Relaxed crystal structures

AgBiSe2 (R-3m), no spin, relaxed in r2SCAN+rVV10:
{"group": "R-3m", "cell": {"a": 4.152, "c": 19.6}, "sites": [["Ag", "3a", 0, 0, 0], ["Bi", "3b", 0, 0, 0.5], ["Se", "6c", 0, 0, 0.2545]]}
